Relaxed structures: Cmcm SrSn(010) on Fm-3m Pb(111)

4 cells of SrSn(010) on 9 of Pb(111), with [102] along [10-1]; the film is strained by +3.8% and +1.3% in the plane and −0.9% along its normal. The learned potential PET-MAD placed the film on the substrate, for up to three pairs of terminations. DFT then relaxed up to 6 Å on each side of the interface, with the rest of the substrate held and the rest of the film rigid, and the same atoms of each slab alone.

The interface (45 Pb, 16 Sn and 16 Sr atoms), relaxed in r2SCAN+rVV10:
77
Lattice="10.5272 0 0 -5.2636 9.1168 0 0 0 38.4" pbc="T T F"
Pb 0.012 2.028 7.532
Pb 3.521 2.028 7.532
Pb 7.03 2.028 7.532
Pb -1.743 5.067 7.532
Pb 1.766 5.067 7.532
Pb 5.275 5.067 7.532
Pb -3.498 8.106 7.532
Pb 0.012 8.106 7.532
Pb 3.521 8.106 7.532
Pb 0.001 0.002 10.287
Pb 3.51 0.002 10.287
Pb 7.019 0.002 10.287
Pb -1.753 3.041 10.287
Pb 1.756 3.041 10.287
Pb 5.265 3.041 10.287
Pb -3.508 6.08 10.287
Pb 0.001 6.08 10.287
Pb 3.51 6.08 10.287
Pb 1.754 1.013 13.211
Pb 5.264 1.013 13.211
Pb 8.773 1.013 13.211
Pb 0 4.052 13.211
Pb 3.509 4.052 13.211
Pb 7.018 4.052 13.211
Pb -1.755 7.091 13.211
Pb 1.754 7.091 13.211
Pb 5.264 7.091 13.211
Pb 5.197 5.098 15.915
Pb 7.078 2.017 16.031
Pb -0.059 2.056 16.039
Pb 3.386 2.059 16.043
Pb -1.729 5.005 16.032
Pb -3.605 8.188 16.047
Pb 1.747 5.137 16.128
Pb -0.086 8.148 16.128
Pb 3.433 8.064 16.127
Pb 5.242 3.141 18.495
Pb 6.899 6.034 18.5
Pb 0.008 0.055 18.779
Pb 3.381 0.066 18.847
Pb 6.81 0.059 18.827
Pb 1.707 2.985 18.785
Pb -0.174 6.196 18.812
Pb 8.615 3.121 19.321
Pb 3.505 6.077 19.288
Sr 4.81 2.251 21.654
Sr 0.876 4.567 21.697
Sr -3.053 6.864 21.653
Sr 3.503 9.114 21.7
Sn 1.534 1.141 22.309
Sn 0.224 7.974 22.325
Sn 8.131 3.41 22.434
Sn 4.156 5.705 22.409
Sn 3.511 0.001 24.271
Sn -0.414 2.265 24.289
Sn 6.142 4.558 24.287
Sn 2.185 6.844 24.287
Sr 6.796 1.13 24.901
Sr 2.853 3.406 24.894
Sr -1.089 5.707 24.9
Sr 5.496 7.983 24.894
Sr -0.434 2.276 27.661
Sr 6.145 4.555 27.661
Sr 2.198 6.835 27.661
Sr -1.75 9.114 27.661
Sn 6.802 1.136 28.355
Sn 2.854 3.415 28.355
Sn -1.093 5.694 28.355
Sn 5.486 7.974 28.355
Sn 4.832 2.278 30.307
Sn 0.884 4.557 30.307
Sn -3.064 6.837 30.307
Sn 3.516 9.116 30.307
Sr 1.543 1.139 30.775
Sr 8.123 3.418 30.775
Sr 4.175 5.697 30.775
Sr 0.227 7.976 30.775

The strained slab of Cmcm SrSn(010) alone (16 Sn and 16 Sr atoms), relaxed in r2SCAN+rVV10:
32
Lattice="10.5272 0 0 -5.2636 9.1168 0 0 0 22.4" pbc="T T F"
Sr 4.845 2.27 6.685
Sr 0.897 4.549 6.685
Sr -3.05 6.828 6.685
Sr 3.529 9.107 6.685
Sn 1.556 1.131 7.194
Sn 8.135 3.41 7.194
Sn 4.187 5.689 7.194
Sn 0.24 7.968 7.194
Sn -0.42 2.267 9.127
Sn 6.16 4.546 9.127
Sn 2.212 6.825 9.127
Sn -1.736 9.104 9.127
Sr 6.819 1.128 9.832
Sr 2.871 3.408 9.832
Sr -1.077 5.687 9.832
Sr 5.503 7.966 9.832
Sr -0.416 2.266 12.553
Sr 6.164 4.545 12.553
Sr 2.216 6.824 12.553
Sr -1.732 9.103 12.553
Sn 6.82 1.126 13.248
Sn 2.873 3.405 13.248
Sn -1.075 5.684 13.248
Sn 5.504 7.963 13.248
Sn 4.85 2.268 15.199
Sn 0.902 4.547 15.199
Sn -3.045 6.826 15.199
Sn 3.534 9.105 15.199
Sr 1.562 1.128 15.667
Sr 8.141 3.407 15.667
Sr 4.193 5.687 15.667
Sr 0.246 7.966 15.667
